Relaxed structures: I4/mcm Mo5Si3(101) on P21/c MoO2(10-1)

1 cell of Mo5Si3(101) on 2 of MoO2(10-1), with [1-1-1] along [111]; the film is strained by +3.1% and +1.0% in the plane and −1.4% along its normal. The learned potential PET-MAD placed the film on the substrate, for up to three pairs of terminations. DFT then relaxed up to 6 Å on each side of the interface, with the rest of the substrate held and the rest of the film rigid, and the same atoms of each slab alone.

The interface (50 Mo, 40 O and 18 Si atoms), relaxed in r2SCAN+rVV10:
108
Lattice="4.8651 5.5687 0 -4.8651 5.5687 0 0 0 38.4" pbc="T T F"
O -2.363 3.88 6.974
O 2.502 3.88 6.974
O -1.861 6.764 7.272
O 3.004 6.764 7.272
Mo -2.42 5.237 8.293
Mo 2.446 5.237 8.293
Mo -2.364 8.215 8.439
Mo 2.501 8.215 8.439
O -3.52 6.735 9.165
O 1.345 6.735 9.165
O 1.301 3.983 9.329
O 1.301 9.552 9.329
O -1.079 5.324 9.59
O 3.786 5.324 9.59
O -0.999 2.633 9.715
O -0.999 8.202 9.715
Mo 0.01 1.041 10.7
Mo 0.01 6.609 10.7
Mo -0.041 4.136 10.821
Mo -0.041 9.704 10.821
O 0.969 2.561 11.679
O 0.969 8.13 11.679
O -3.783 5.424 11.839
O 1.082 5.424 11.839
O -1.377 6.765 12.018
O 3.488 6.765 12.018
O -1.464 4.048 12.176
O 3.401 4.048 12.176
Mo -2.471 8.04 13.079
Mo 2.395 8.04 13.079
Mo -2.395 5.574 13.242
Mo 2.471 5.574 13.242
O -3.447 3.994 14.063
O 1.416 3.997 14.098
O 1.317 6.85 14.221
O -3.563 6.856 14.221
O -1.126 2.652 14.492
O -1.111 8.198 14.498
O 3.86 5.491 14.64
O -1 5.489 14.657
Mo 0.039 3.927 15.525
Mo 0.068 9.479 15.493
Mo -0.048 1.451 15.649
Mo 0.035 7.017 15.627
O -3.859 5.471 16.442
O 1.206 2.699 16.542
O 1.071 5.415 16.5
O 1.245 8.296 16.516
O -1.229 9.646 17.008
O -1.308 4.122 17.053
O 3.492 6.879 17.133
O -1.274 6.866 17.219
Mo 2.473 2.865 18.013
Mo -2.56 5.384 17.984
Mo 2.424 5.353 17.978
Mo -2.373 2.879 18.167
O 1.195 6.884 18.612
O 1.022 1.408 18.723
O 1.063 4.015 18.858
O 1.011 9.617 18.934
Mo -0.709 6.732 19.311
Mo -0.307 2.638 20.031
Si -3.127 6.851 20.345
Si -0.005 9.024 20.278
Mo 2.364 3.899 20.494
Mo -2.386 4.431 20.496
Mo 2.002 7.004 20.477
Si 0.084 4.885 21.144
Mo 4.474 5.709 21.43
Mo -0.93 7.048 22.041
Si -1.457 2.288 22.43
Mo 1.011 2.751 22.688
Si -3.089 5.801 22.689
Mo 1.8 5.826 22.7
Mo 1.022 8.81 22.818
Si -1.48 9.327 23.06
Mo -0.934 4.543 23.474
Mo 4.443 5.903 24.186
Si 0.135 6.703 24.519
Mo -2.347 7.198 24.788
Si -3.114 4.657 24.874
Mo 1.758 4.655 24.876
Mo 2.487 7.666 24.981
Si 0.095 2.6 25.231
Mo -0.433 8.965 25.616
Mo -0.92 4.775 26.287
Si 3.418 5.576 26.668
Mo -3.844 6.082 26.928
Mo 1.764 3.513 27.014
Si 1.753 9.057 26.997
Mo 1.017 6.503 27.123
Si -1.446 7.037 27.365
Mo -0.906 2.279 27.783
Mo -0.41 9.201 28.434
Si 0.105 4.445 28.82
Mo -2.378 4.917 28.974
Si 1.743 7.867 29.134
Mo 1.804 2.331 29.196
Mo 2.487 5.364 29.27
Si 0.118 0.338 29.553
Mo -0.442 6.728 29.965
Mo -0.971 2.518 30.444
Si -1.388 8.908 30.981
Mo 1.176 9.401 30.963
Mo 1.124 4.314 31.178
Mo -3.039 6.722 31.251
Si 1.773 6.825 31.367
Si -1.381 4.824 31.466

The strained slab of I4/mcm Mo5Si3(101) alone (30 Mo and 18 Si atoms), relaxed in r2SCAN+rVV10:
48
Lattice="4.8651 5.5687 0 -4.8651 5.5687 0 0 0 25.6" pbc="T T F"
Mo -0.822 6.921 6.903
Mo -0.545 2.583 7.459
Si 0.233 9.127 7.497
Si -3.182 6.906 7.605
Mo 1.755 7.09 7.772
Mo 2.542 3.806 7.932
Si 0.268 4.917 8.002
Mo -2.255 4.451 8.097
Mo 4.483 5.734 8.606
Mo -0.868 7.072 9.321
Si -1.493 2.288 9.73
Mo 1.037 2.835 9.858
Mo 1.756 5.855 9.931
Si -3.093 5.861 9.984
Mo 1.042 8.844 10.15
Si -1.444 9.387 10.353
Mo -0.888 4.568 10.714
Mo 4.452 5.929 11.44
Si 0.158 6.709 11.812
Mo -2.33 7.236 12.044
Si -3.089 4.684 12.146
Mo 1.783 4.681 12.148
Mo 2.512 7.693 12.253
Si 0.12 2.626 12.503
Mo -0.408 8.992 12.889
Mo -0.895 4.801 13.559
Si 3.443 5.602 13.94
Mo -3.819 6.108 14.2
Mo 1.789 3.54 14.287
Si 1.778 9.083 14.27
Mo 1.042 6.53 14.396
Si -1.421 7.064 14.638
Mo -0.881 2.306 15.056
Mo -0.385 9.227 15.706
Si 0.13 4.472 16.092
Mo -2.353 4.944 16.247
Si 1.768 7.894 16.406
Mo 1.829 2.358 16.469
Mo 2.512 5.39 16.542
Si 0.142 0.365 16.825
Mo -0.417 6.755 17.238
Mo -0.946 2.545 17.716
Mo 1.201 9.428 18.235
Si -1.363 8.934 18.253
Mo 1.149 4.34 18.45
Mo -3.014 6.748 18.523
Si 1.798 6.851 18.639
Si -1.355 4.851 18.739

The interface (50 Mo, 40 O and 18 Si atoms), relaxed in r2SCAN+rVV10:
108
Lattice="4.8651 5.5687 0 -4.8651 5.5687 0 0 0 38.4" pbc="T T F"
O -2.363 3.88 6.965
O 2.502 3.88 6.965
O -1.861 6.764 7.264
O 3.004 6.764 7.264
Mo -2.42 5.237 8.284
Mo 2.446 5.237 8.284
Mo -2.364 8.215 8.43
Mo 2.501 8.215 8.43
O -3.52 6.735 9.157
O 1.345 6.735 9.157
O 1.301 3.983 9.32
O 1.301 9.552 9.32
O -1.079 5.324 9.581
O 3.786 5.324 9.581
O -0.999 2.633 9.706
O -0.999 8.202 9.706
Mo 0.01 1.041 10.691
Mo 0.01 6.609 10.691
Mo -0.041 4.136 10.812
Mo -0.041 9.704 10.812
O 0.969 2.561 11.671
O 0.969 8.13 11.671
O -3.783 5.424 11.83
O 1.082 5.424 11.83
O -1.377 6.765 12.009
O 3.488 6.765 12.009
O -1.464 4.048 12.168
O 3.401 4.048 12.168
Mo -2.471 8.04 13.07
Mo 2.395 8.04 13.07
Mo -2.395 5.574 13.233
Mo 2.471 5.574 13.233
O -3.434 3.996 14.076
O 1.434 3.993 14.068
O -3.549 6.85 14.209
O 1.32 6.863 14.207
O -1.097 2.641 14.472
O -1.099 8.196 14.477
O -0.987 5.49 14.61
O 3.864 5.476 14.626
Mo 0.057 3.927 15.501
Mo 0.053 9.474 15.493
Mo -0.049 1.445 15.657
Mo -0.035 6.992 15.67
O -3.825 5.445 16.439
O 1.077 5.478 16.364
O 1.222 2.681 16.523
O 1.211 8.29 16.556
O -1.249 4.088 16.957
O -1.27 9.575 17.004
O -1.364 6.877 17.086
O 3.516 6.964 17.078
Mo -2.501 5.338 17.937
Mo -2.436 2.918 18.044
Mo 2.467 5.304 17.956
Mo 2.389 2.808 18.081
O 0.985 4.177 18.608
O -3.785 6.786 18.732
O 1.363 6.87 18.705
O 0.925 9.727 18.785
Mo 4.46 5.674 19.889
Si 2.134 6.796 20.249
Si -0.858 4.851 20.336
Mo -2.515 6.767 20.32
Mo 1.642 4.2 20.488
Mo -3.249 3.827 20.672
Si -0.906 8.831 20.884
Mo -0.481 2.439 21.209
Mo 0.169 6.726 21.952
Si -4.14 5.883 22.234
Mo 3.123 5.388 22.543
Mo -2.577 7.901 22.594
Si 2.328 7.888 22.621
Mo -1.808 4.929 22.805
Si 0.681 4.403 22.956
Mo 0.137 9.208 23.361
Mo -0.368 2.243 24.061
Si -0.934 7.022 24.412
Mo 1.532 6.504 24.683
Si -2.556 3.48 24.779
Mo 2.308 3.496 24.764
Mo -3.311 6.072 24.885
Si 3.968 5.546 25.131
Mo -0.368 4.749 25.516
Mo 0.119 8.939 26.187
Si 0.645 2.57 26.568
Mo 3.038 7.636 26.822
Mo 2.293 4.637 26.922
Si -2.557 4.663 26.9
Mo -1.813 7.215 27.028
Si 0.66 6.696 27.295
Mo 0.107 0.301 27.681
Mo -0.388 4.554 28.304
Si -0.906 9.281 28.711
Mo 1.586 8.787 28.882
Si -2.558 5.837 29.047
Mo 2.292 5.784 29.137
Mo 1.56 2.775 29.204
Si -0.938 2.228 29.277
Mo -0.38 7.019 29.881
Mo -4.694 5.638 30.456
Mo -1.846 4.313 30.872
Si 0.686 4.995 31.041
Mo 2.967 3.777 31.118
Mo 2.441 7.033 31.22
Si -2.503 6.83 31.375
Si 0.681 8.864 31.374
Mo 0.157 2.551 31.507

The strained slab of I4/mcm Mo5Si3(101) alone (30 Mo and 18 Si atoms), relaxed in r2SCAN+rVV10:
48
Lattice="4.8651 5.5687 0 -4.8651 5.5687 0 0 0 25.6" pbc="T T F"
Mo 4.602 5.697 7.073
Si -0.889 4.885 7.236
Si 2.304 6.832 7.263
Mo -2.665 6.737 7.352
Mo 1.631 4.293 7.529
Si -0.869 8.839 7.639
Mo -3.2 3.823 7.748
Mo -0.393 2.504 8.172
Mo 0.149 6.748 8.79
Si -4.108 5.934 9.325
Mo 3.136 5.355 9.455
Mo -2.503 7.944 9.463
Si 2.331 7.864 9.577
Mo -1.795 4.933 9.729
Si 0.694 4.428 9.92
Mo 0.124 9.219 10.309
Mo -0.344 2.281 11.004
Si -0.901 7.029 11.32
Mo 1.542 6.511 11.623
Si -2.547 3.496 11.718
Mo 2.334 3.5 11.708
Mo -3.27 6.104 11.845
Si 3.99 5.562 12.072
Mo -0.347 4.766 12.458
Mo 0.14 8.956 13.128
Si 0.667 2.586 13.51
Mo -1.805 2.084 13.763
Si -2.535 4.68 13.841
Mo 2.315 4.654 13.864
Mo -1.791 7.232 13.969
Si 0.682 6.712 14.237
Mo 0.129 0.318 14.623
Mo -0.366 4.571 15.246
Si -0.884 9.297 15.653
Mo 1.607 8.804 15.823
Si -2.536 5.854 15.989
Mo 1.582 2.792 16.145
Mo 2.314 5.801 16.079
Si -0.916 2.244 16.219
Mo -0.358 7.036 16.823
Mo -4.673 5.655 17.397
Mo -1.824 4.33 17.814
Si 0.708 5.012 17.983
Mo 2.989 3.794 18.059
Mo 2.463 7.05 18.162
Si -2.481 6.846 18.317
Si 0.703 8.881 18.316
Mo 0.179 2.567 18.449

The interface (50 Mo, 40 O and 18 Si atoms), relaxed in r2SCAN+rVV10:
108
Lattice="4.8651 5.5687 0 -4.8651 5.5687 0 0 0 38.4" pbc="T T F"
O -2.363 3.88 6.626
O 2.502 3.88 6.626
O -1.861 6.764 6.924
O 3.004 6.764 6.924
Mo -2.42 5.237 7.944
Mo 2.446 5.237 7.944
Mo -2.364 8.215 8.091
Mo 2.501 8.215 8.091
O -3.52 6.735 8.817
O 1.345 6.735 8.817
O 1.301 3.983 8.98
O 1.301 9.552 8.98
O -1.079 5.324 9.242
O 3.786 5.324 9.242
O -0.999 2.633 9.367
O -0.999 8.202 9.367
Mo 0.01 1.041 10.351
Mo 0.01 6.609 10.351
Mo -0.041 4.136 10.473
Mo -0.041 9.704 10.473
O 0.969 2.561 11.331
O 0.969 8.13 11.331
O -3.783 5.424 11.491
O 1.082 5.424 11.491
O -1.377 6.765 11.67
O 3.488 6.765 11.67
O -1.464 4.048 11.828
O 3.401 4.048 11.828
Mo -2.471 8.04 12.731
Mo 2.395 8.04 12.731
Mo -2.395 5.574 12.894
Mo 2.471 5.574 12.894
O -3.446 3.996 13.72
O 1.431 3.995 13.725
O -3.549 6.859 13.878
O 1.3 6.854 13.853
O -1.104 2.645 14.148
O -1.116 8.196 14.142
O -0.988 5.481 14.301
O 3.869 5.507 14.286
Mo 0.035 9.477 15.148
Mo 0.091 3.924 15.161
Mo -0.039 1.472 15.326
Mo -0.023 7.013 15.323
O -3.777 5.435 16.045
O 1.082 5.464 16.058
O 1.251 8.27 16.138
O 1.247 2.719 16.21
O -1.254 9.682 16.626
O -1.237 4.085 16.667
O -1.312 6.929 16.813
O 3.535 6.929 16.784
Mo -2.506 5.354 17.44
Mo 2.357 5.382 17.62
Mo -2.435 2.892 17.754
Mo 2.49 2.963 17.768
O 0.927 9.713 18.197
O 1.204 6.917 18.302
O 0.952 4.149 18.366
O -3.422 6.892 18.38
Si 3.856 4.966 19.95
Mo 2.201 6.843 19.986
Si -2.826 6.947 19.986
Mo -3.404 4.31 20.073
Mo 1.429 3.948 20.268
Si -1.078 3.346 20.408
Mo -0.689 8.204 20.914
Mo -0.007 1.289 21.556
Si 0.521 6.079 21.777
Mo -1.943 5.531 22.099
Si 2.123 2.492 22.245
Mo 2.131 8.062 22.182
Mo 2.864 5.079 22.396
Si 0.485 10.123 22.561
Mo -0.048 3.828 22.905
Mo -0.551 7.976 23.674
Si -1.106 1.623 24.001
Mo -2.731 3.662 24.35
Mo -3.507 6.672 24.257
Si 2.124 3.655 24.384
Mo 1.369 6.216 24.46
Si -1.112 5.709 24.722
Mo -0.542 10.499 25.106
Mo -0.055 3.552 25.776
Si 0.472 8.319 26.157
Mo -2 7.817 26.411
Mo -2.734 4.81 26.513
Si 2.13 4.811 26.514
Mo 2.871 7.375 26.618
Si 0.501 1.282 26.822
Mo -0.059 6.057 27.256
Mo -0.551 10.305 27.898
Si -1.08 3.926 28.304
Mo 1.412 3.387 28.51
Mo -2.738 5.996 28.703
Si 2.127 5.99 28.657
Mo 1.427 8.514 28.788
Si -1.087 8 28.898
Mo -0.519 1.633 29.377
Mo -0.052 5.852 30.037
Mo 2.933 4.506 30.517
Si -4.253 5.051 30.549
Mo -2.005 3.884 30.76
Mo -2.701 7.248 30.833
Si 2.076 6.991 31.001
Si 0.562 3.638 31.133
Mo -0.105 8.288 31.19
Mo -0.433 1.444 31.8

The strained slab of I4/mcm Mo5Si3(101) alone (30 Mo and 18 Si atoms), relaxed in r2SCAN+rVV10:
48
Lattice="4.8651 5.5687 0 -4.8651 5.5687 0 0 0 25.6" pbc="T T F"
Si 3.89 5.011 6.832
Mo 2.179 6.877 7.045
Si -2.67 6.967 6.961
Mo -3.383 4.46 7.152
Si -0.973 3.543 7.317
Mo 1.573 4.004 7.363
Mo -0.619 8.296 7.88
Mo -0.047 1.347 8.385
Si 0.509 6.123 8.726
Mo -1.955 5.556 9.071
Mo 2.205 8.107 9.06
Si 2.133 2.479 9.184
Mo 2.884 5.116 9.341
Si 0.5 10.197 9.522
Mo -0.015 3.873 9.838
Mo -0.52 8.043 10.59
Si -1.076 1.677 10.934
Mo -3.504 6.721 11.201
Mo -2.712 3.704 11.3
Si 2.147 3.702 11.321
Mo 1.399 6.278 11.385
Si -1.086 5.758 11.661
Mo -0.52 10.541 12.045
Mo -0.032 3.594 12.715
Si 0.494 8.362 13.097
Mo -1.978 7.86 13.35
Mo -2.711 4.853 13.452
Si 2.152 4.853 13.453
Mo 2.894 7.418 13.557
Si 0.523 1.324 13.762
Mo -0.036 6.1 14.195
Mo -0.529 10.348 14.838
Si -1.057 3.968 15.243
Mo 1.434 3.429 15.45
Mo -2.716 6.039 15.643
Si 2.149 6.032 15.596
Mo 1.449 8.557 15.728
Si -1.064 8.043 15.838
Mo -0.497 1.676 16.316
Mo -0.03 5.895 16.976
Mo 2.955 4.548 17.456
Si -4.231 5.093 17.489
Mo -1.982 3.927 17.699
Mo -2.679 7.291 17.772
Si 2.098 7.034 17.94
Si 0.584 3.68 18.073
Mo -0.083 8.331 18.13
Mo -0.411 1.487 18.739
